Relaxed structures from a DFT study of atomic Al adsorbed on Al/Sc-terminated Al3Sc(111) precovered with 16.4 Al per nm²

They can include metastable forms and reference structures, such as a clean host or a free molecule. Learned potentials proposed many of the starting structures, and made any amorphous part.

A slab (Al68Sc16), relaxed in rev-vdW-DF2 with the first 32 atoms held:
84
Lattice="11.5808 0 0 -5.7904 10.0292 0 0 0 25" pbc="T T F"
Sc 0 0 6
Al 2.895 0 6
Sc 5.79 0 6
Al 8.686 0 6
Al -1.448 2.507 6
Al 1.448 2.507 6
Al 4.343 2.507 6
Al 7.238 2.507 6
Sc -2.895 5.015 6
Al 0 5.015 6
Sc 2.895 5.015 6
Al 5.79 5.015 6
Al -4.343 7.522 6
Al -1.448 7.522 6
Al 1.448 7.522 6
Al 4.343 7.522 6
Al 1.448 0.836 8.364
Al 4.343 0.836 8.364
Al 7.238 0.836 8.364
Al 10.133 0.836 8.364
Sc 0 3.343 8.364
Al 2.895 3.343 8.364
Sc 5.79 3.343 8.364
Al 8.686 3.343 8.364
Al -1.448 5.85 8.364
Al 1.448 5.85 8.364
Al 4.343 5.85 8.364
Al 7.238 5.85 8.364
Sc -2.895 8.358 8.364
Al 0 8.358 8.364
Sc 2.895 8.358 8.364
Al 5.79 8.358 8.364
Al -0.005 1.698 10.737
Al -1.493 4.18 10.727
Al 1.484 4.173 10.727
Al -2.922 6.658 10.728
Sc 0.003 6.682 10.656
Al 2.91 6.662 10.734
Al -4.329 9.186 10.729
Al -1.438 9.23 10.719
Al 1.425 9.228 10.72
Al 4.317 9.182 10.734
Sc 2.891 1.663 10.772
Al 5.788 1.679 10.787
Sc 8.691 1.679 10.77
Al 4.335 4.183 10.793
Al 7.231 4.187 10.8
Sc 5.775 6.697 10.769
Al -0.012 4.905 12.896
Al -1.533 7.592 12.906
Al 1.52 7.568 12.914
Sc 5.784 10.024 13.013
Al -4.344 7.542 13.134
Al 2.896 10.011 13.129
Al 1.418 2.493 13.156
Al 4.342 2.536 13.158
Al 7.235 2.5 13.2
Sc -2.871 5.034 13.248
Sc 2.867 5.027 13.242
Al 5.796 5.019 13.185
Sc -0.007 10.021 13.205
Al -1.433 2.491 13.275
Al 4.329 7.553 13.275
Al -2.924 10.02 13.297
Al -0.04 6.658 14.858
Al 0.26 4.099 15.459
Al -2.379 7.707 15.456
Al 2.084 8.079 15.511
Al 4.222 9.767 15.525
Al 7.569 0.779 15.573
Al 0.586 1.405 15.59
Al 5.171 1.798 15.65
Al 2.701 2.991 15.594
Al 7.051 6.106 15.628
Al -4.888 8.75 15.554
Al 4.813 4.516 15.747
Al 7.341 3.504 15.755
Al 9.74 2.458 16.109
Al 4.527 7.125 16.061
Al 3.032 0.295 16.195
Al -2.116 5.163 16.509
Al 2.368 5.533 16.538
Al -0.287 9.181 16.478
Al 0.04 6.614 17.531

A slab (Al68Sc16), relaxed in rev-vdW-DF2 with the first 32 atoms held:
84
Lattice="11.5808 0 0 -5.7904 10.0292 0 0 0 25" pbc="T T F"
Sc 0 0 6
Al 2.895 0 6
Sc 5.79 0 6
Al 8.686 0 6
Al -1.448 2.507 6
Al 1.448 2.507 6
Al 4.343 2.507 6
Al 7.238 2.507 6
Sc -2.895 5.015 6
Al 0 5.015 6
Sc 2.895 5.015 6
Al 5.79 5.015 6
Al -4.343 7.522 6
Al -1.448 7.522 6
Al 1.448 7.522 6
Al 4.343 7.522 6
Al 1.448 0.836 8.364
Al 4.343 0.836 8.364
Al 7.238 0.836 8.364
Al 10.133 0.836 8.364
Sc 0 3.343 8.364
Al 2.895 3.343 8.364
Sc 5.79 3.343 8.364
Al 8.686 3.343 8.364
Al -1.448 5.85 8.364
Al 1.448 5.85 8.364
Al 4.343 5.85 8.364
Al 7.238 5.85 8.364
Sc -2.895 8.358 8.364
Al 0 8.358 8.364
Sc 2.895 8.358 8.364
Al 5.79 8.358 8.364
Al -0.011 1.662 10.744
Al 5.775 1.703 10.737
Sc 8.671 1.674 10.748
Al -1.439 4.17 10.736
Al 1.415 4.176 10.737
Al 4.335 4.177 10.718
Al 7.23 4.183 10.71
Al 2.889 6.702 10.723
Al -1.457 9.189 10.731
Al 1.445 9.195 10.703
Sc 2.89 1.681 10.775
Al -2.889 6.718 10.752
Sc -0.016 6.692 10.787
Sc 5.807 6.685 10.779
Al -4.342 9.194 10.757
Al 4.34 9.19 10.757
Sc 5.83 0.025 13.039
Sc 2.859 5.018 13.029
Sc 8.671 4.996 13.043
Al 1.42 2.516 13.133
Al 7.207 2.541 13.124
Al 10.114 2.5 13.144
Al 5.732 4.969 13.121
Al 1.456 7.549 13.11
Al 4.333 7.481 13.117
Al -2.846 10.027 13.058
Al 2.882 10.004 13.129
Al -0.008 5.011 13.234
Al 7.22 7.479 13.247
Sc 5.737 10.013 13.181
Al 4.318 2.503 13.349
Al -1.413 7.535 13.302
Al -4.046 9.331 15.268
Al 4.4 0.037 15.512
Al 0.259 1.882 15.529
Al 6.846 4.509 15.54
Al 4.388 5.457 15.528
Al 1.837 6.378 15.53
Al -2.762 6.475 15.492
Al 1.421 9.074 15.478
Al 6.889 1.672 15.639
Al 9.177 3.366 15.559
Al 2.183 3.656 15.569
Al 9.444 0.721 15.714
Al 4.045 8.132 15.704
Al -0.295 4.807 16.068
Al 4.581 2.747 16.338
Al -0.529 7.527 16.381
Al 6.451 7.178 16.52
Al 2.462 1.215 17.195
Al 5.725 9.813 17.233
Al -2.777 8.522 17.541

A slab (Al68Sc16), relaxed in rev-vdW-DF2 with the first 32 atoms held:
84
Lattice="11.5808 0 0 -5.7904 10.0292 0 0 0 25" pbc="T T F"
Sc 0 0 6
Al 2.895 0 6
Sc 5.79 0 6
Al 8.686 0 6
Al -1.448 2.507 6
Al 1.448 2.507 6
Al 4.343 2.507 6
Al 7.238 2.507 6
Sc -2.895 5.015 6
Al 0 5.015 6
Sc 2.895 5.015 6
Al 5.79 5.015 6
Al -4.343 7.522 6
Al -1.448 7.522 6
Al 1.448 7.522 6
Al 4.343 7.522 6
Al 1.448 0.836 8.364
Al 4.343 0.836 8.364
Al 7.238 0.836 8.364
Al 10.133 0.836 8.364
Sc 0 3.343 8.364
Al 2.895 3.343 8.364
Sc 5.79 3.343 8.364
Al 8.686 3.343 8.364
Al -1.448 5.85 8.364
Al 1.448 5.85 8.364
Al 4.343 5.85 8.364
Al 7.238 5.85 8.364
Sc -2.895 8.358 8.364
Al 0 8.358 8.364
Sc 2.895 8.358 8.364
Al 5.79 8.358 8.364
Al -0.003 1.66 10.718
Sc 2.912 1.671 10.724
Al 5.791 1.693 10.722
Sc 8.672 1.657 10.73
Al -1.469 4.188 10.741
Al 1.452 4.192 10.734
Sc -0.011 6.713 10.722
Al -1.474 9.197 10.727
Al 1.451 9.187 10.713
Al 4.349 9.184 10.749
Al 4.326 4.202 10.763
Al 7.234 4.183 10.79
Al -2.912 6.671 10.763
Al 2.888 6.69 10.788
Sc 5.785 6.688 10.77
Al -4.345 9.191 10.767
Sc 5.785 0.02 12.993
Al 1.465 2.48 12.964
Al 10.098 2.485 12.999
Al -0.02 5.075 12.962
Al 4.37 2.526 13.112
Al -4.324 7.53 13.144
Al -1.455 7.559 13.13
Al 2.879 10.009 13.098
Al 7.246 2.475 13.223
Al 5.78 5.003 13.18
Al 1.415 7.549 13.195
Al 4.323 7.534 13.21
Sc -5.787 10.026 13.173
Al 2.912 0.019 13.254
Sc -2.891 5.006 13.252
Sc 2.862 5.015 13.256
Al 0.038 3.398 14.943
Al 7.369 0.326 15.48
Al 4.893 1.32 15.53
Al 2.414 2.406 15.515
Al -0.565 8.649 15.537
Al 4.025 9.3 15.54
Al 4.558 3.979 15.599
Al -0.278 5.952 15.584
Al -2.694 7.086 15.579
Al 6.417 8.275 15.638
Al 9.519 1.975 15.696
Al 6.779 5.582 15.748
Al 4.282 6.574 15.819
Al 7.078 2.963 15.961
Al 1.855 7.578 15.952
Al -3.02 9.796 16.133
Al 0.316 0.891 16.455
Al 2.156 4.921 16.534
Al -2.403 4.568 16.59
Al -0.034 3.491 17.586

A slab (Al68Sc16), relaxed in rev-vdW-DF2 with the first 32 atoms held:
84
Lattice="11.5808 0 0 -5.7904 10.0292 0 0 0 25" pbc="T T F"
Sc 0 0 6
Al 2.895 0 6
Sc 5.79 0 6
Al 8.686 0 6
Al -1.448 2.507 6
Al 1.448 2.507 6
Al 4.343 2.507 6
Al 7.238 2.507 6
Sc -2.895 5.015 6
Al 0 5.015 6
Sc 2.895 5.015 6
Al 5.79 5.015 6
Al -4.343 7.522 6
Al -1.448 7.522 6
Al 1.448 7.522 6
Al 4.343 7.522 6
Al 1.448 0.836 8.364
Al 4.343 0.836 8.364
Al 7.238 0.836 8.364
Al 10.133 0.836 8.364
Sc 0 3.343 8.364
Al 2.895 3.343 8.364
Sc 5.79 3.343 8.364
Al 8.686 3.343 8.364
Al -1.448 5.85 8.364
Al 1.448 5.85 8.364
Al 4.343 5.85 8.364
Al 7.238 5.85 8.364
Sc -2.895 8.358 8.364
Al 0 8.358 8.364
Sc 2.895 8.358 8.364
Al 5.79 8.358 8.364
Al 0 1.685 10.748
Al 5.789 1.713 10.701
Al 4.343 4.179 10.742
Sc -0.028 6.696 10.735
Al 2.887 6.68 10.732
Sc 5.777 6.683 10.745
Al -4.348 9.198 10.736
Al -1.485 9.185 10.707
Al 1.452 9.177 10.689
Sc 8.683 1.643 10.76
Sc 2.896 1.684 10.767
Al -1.47 4.191 10.793
Al 1.431 4.182 10.761
Al 7.245 4.186 10.776
Al -2.909 6.684 10.803
Al 4.329 9.178 10.755
Sc 5.793 0.011 12.955
Al 1.447 7.517 13.025
Sc -0.011 0.025 13.096
Al 7.256 2.536 13.087
Al 0.008 5.039 13.116
Sc 2.904 5.011 13.142
Al 5.79 4.991 13.098
Al -4.361 7.554 13.124
Al -2.879 10.009 13.124
Al -1.443 2.545 13.151
Al 1.441 2.494 13.183
Al 4.356 2.481 13.153
Al -1.422 7.553 13.25
Al 4.339 7.556 13.182
Al 2.878 10.013 13.207
Sc -2.9 5.053 13.367
Al 6.1 1.658 15.315
Al 1.19 8.964 15.265
Al 4.457 4.052 15.416
Al 1.436 6.075 15.432
Al 1.842 0.563 15.531
Al 6.049 8.362 15.488
Al -1.46 9.596 15.535
Al -0.504 1.808 15.578
Al 8.527 2.856 15.614
Al 6.575 5.657 15.648
Al -2.959 7.337 15.589
Al 1.802 3.352 15.725
Al -0.794 4.548 15.684
Al 3.996 6.712 15.77
Al 3.682 9.686 15.903
Al -0.513 7.261 16.843
Al 3.935 1.959 16.979
Al -2.888 5.134 17.21
Al 6.318 3.387 17.39
Al 2.181 7.87 17.513

A slab (Al67Sc16), relaxed in rev-vdW-DF2 with the first 32 atoms held:
83
Lattice="11.5808 0 0 -5.7904 10.0292 0 0 0 25" pbc="T T F"
Sc 0 0 6
Al 2.895 0 6
Sc 5.79 0 6
Al 8.686 0 6
Al -1.448 2.507 6
Al 1.448 2.507 6
Al 4.343 2.507 6
Al 7.238 2.507 6
Sc -2.895 5.015 6
Al 0 5.015 6
Sc 2.895 5.015 6
Al 5.79 5.015 6
Al -4.343 7.522 6
Al -1.448 7.522 6
Al 1.448 7.522 6
Al 4.343 7.522 6
Al 1.448 0.836 8.364
Al 4.343 0.836 8.364
Al 7.238 0.836 8.364
Al 10.133 0.836 8.364
Sc 0 3.343 8.364
Al 2.895 3.343 8.364
Sc 5.79 3.343 8.364
Al 8.686 3.343 8.364
Al -1.448 5.85 8.364
Al 1.448 5.85 8.364
Al 4.343 5.85 8.364
Al 7.238 5.85 8.364
Sc -2.895 8.358 8.364
Al 0 8.358 8.364
Sc 2.895 8.358 8.364
Al 5.79 8.358 8.364
Al -0.002 1.686 10.733
Al 5.787 1.704 10.72
Sc 8.695 1.673 10.748
Al 4.319 4.196 10.749
Sc -0.005 6.698 10.738
Sc 5.785 6.695 10.745
Al -4.333 9.188 10.715
Al -1.467 9.2 10.732
Al 1.438 9.197 10.709
Al 4.337 9.185 10.697
Sc 2.886 1.671 10.774
Al -1.465 4.19 10.756
Al 1.455 4.182 10.751
Al 7.243 4.189 10.768
Al -2.895 6.673 10.758
Al 2.883 6.684 10.766
Sc 5.789 0.058 13.001
Al -0.01 5 13.03
Sc 5.781 9.973 12.998
Al 4.343 2.545 13.121
Al 7.246 2.498 13.14
Al 5.792 5.01 13.113
Al -4.313 7.515 13.109
Al 2.878 9.994 13.051
Al 1.406 2.464 13.178
Al 10.142 2.477 13.22
Sc -2.893 5.01 13.223
Sc 2.882 5.016 13.207
Al 1.417 7.542 13.191
Al 4.317 7.53 13.164
Al -1.428 7.574 13.159
Al 2.891 0.002 13.278
Al 7.458 0.546 15.436
Al 0.093 3.729 15.398
Al 4.1 9.48 15.431
Al 5.002 1.535 15.537
Al -0.159 6.258 15.521
Al 6.536 8.467 15.535
Al 0.476 1.112 15.644
Al 4.678 4.212 15.56
Al 6.873 5.798 15.586
Al -2.601 7.297 15.633
Al -0.504 8.89 15.611
Al 2.561 2.708 15.696
Al 7.195 3.201 15.768
Al 4.377 6.807 15.819
Al 1.941 7.851 15.937
Al 9.609 2.14 16.054
Al -2.912 10.023 16.155
Al 2.284 5.218 16.425
Al -2.319 4.788 16.464
